Relaxed surfaces of MoTa2C3 (Immm)

Miller indices refer to the conventional cell with roughly a = 3.1 Å, b = 9.4 Å, c = 4.4 Å. A slab's termination, or an adsorbate's site, needn't be the most stable one. Unless it was free, the lattice is the bulk crystal's, which may come from another functional.

A (130) slab (15 C, 5 Mo and 10 Ta atoms), relaxed in r2SCAN with the first 6 atoms held:
30
Lattice="4.4309 0 0 -2.2154 6.6483 0 0 0 23.8172" pbc="T T F"
C 0 0.03 11.931
C 2.215 2.202 11.886
Ta 0 2.25 11.935
C 0 4.44 11.909
Mo 2.215 4.44 11.909
Ta 0 6.629 11.882
C 2.215 6.633 7.306
C 2.215 2.211 7.436
C 0 4.418 7.474
Ta 2.215 4.435 7.591
Ta 0 6.639 7.597
Mo 0 2.159 7.669
C 2.215 4.415 9.647
Mo 0 0.063 9.695
Ta 2.215 2.156 9.699
C 0 2.25 9.718
Ta 0 4.456 9.734
C 0 6.625 9.677
Ta 0 0.075 14.118
Mo 2.215 2.168 14.122
C 0 2.255 14.14
Ta 0 4.424 14.083
C 0 6.629 14.099
C 2.215 4.465 14.17
Mo 2.215 0.073 16.148
Ta 0 2.241 16.22
Ta 2.215 4.445 16.226
C 0 4.462 16.343
C 0 0.02 16.381
C 2.215 2.246 16.511

A (001) slab (15 C, 5 Mo and 10 Ta atoms), relaxed in r2SCAN:
30
Lattice="3.1286 0 0 0 9.4184 0 0 0 23.7617" pbc="T T F"
C 1.564 1.57 7.393
C 1.564 4.709 7.351
C 1.564 7.848 7.393
Ta 0 3.127 7.57
Ta 0 6.291 7.57
Mo 0 0 7.654
C 0 3.119 9.645
Mo 1.564 4.709 9.644
C 0 6.3 9.645
C 0 0 9.719
Ta 1.564 1.529 9.687
Ta 1.564 7.889 9.687
Mo 0 0 11.881
C 1.564 1.616 11.881
Ta 0 3.199 11.881
C 1.564 4.709 11.881
Ta 0 6.219 11.881
C 1.564 7.802 11.881
C 0 0 14.043
Ta 1.564 1.529 14.074
C 0 3.119 14.116
Mo 1.564 4.709 14.117
C 0 6.3 14.116
Ta 1.564 7.889 14.074
Mo 0 0 16.108
Ta 0 3.127 16.192
Ta 0 6.291 16.192
C 1.564 1.57 16.368
C 1.564 4.709 16.411
C 1.564 7.848 16.368

A (150) slab (21 C, 7 Mo and 14 Ta atoms), relaxed in r2SCAN with the first 14 atoms held:
42
Lattice="4.4309 0 0 -2.2154 9.1298 0 0 0 25.6905" pbc="T T F"
C 2.215 4.283 11.221
Ta 0 4.319 11.28
C 0 6.449 11.785
Mo 2.215 6.449 11.785
Ta 0 8.58 12.291
C 2.215 8.616 12.35
C 2.215 1.603 12.834
Ta 0 1.639 12.893
C 0 3.769 13.399
Mo 2.215 3.769 13.399
Ta 0 5.9 13.905
C 2.215 5.935 13.964
C 0 8.053 14.448
Ta 2.215 8.088 14.507
C 0.001 7.667 7.452
Ta 2.216 7.792 7.633
C 0 0.645 7.921
Ta 2.216 0.608 8.209
C 2.216 2.728 8.459
Mo 0 2.625 8.784
C 0 4.796 9.088
Ta 2.216 4.694 9.214
Ta 0.001 6.861 9.535
C 2.216 6.971 9.513
Mo 0 0.055 10.248
C 0 9.095 10.166
Ta 2.216 2.108 10.752
C 0 2.169 10.769
Mo 2.215 1.023 14.973
C 0 1.109 15.016
Ta -0.001 3.251 15.496
C 2.214 3.259 15.558
C -0.001 5.424 16.148
Ta 2.214 5.558 16.271
Mo 0 7.731 16.469
C 2.214 7.605 16.674
Ta 0 0.62 17.025
C 2.215 0.518 17.318
Ta 2.215 2.653 17.536
C 0 2.656 17.729
Mo -0.002 4.607 18.014
C 2.217 4.712 18.271
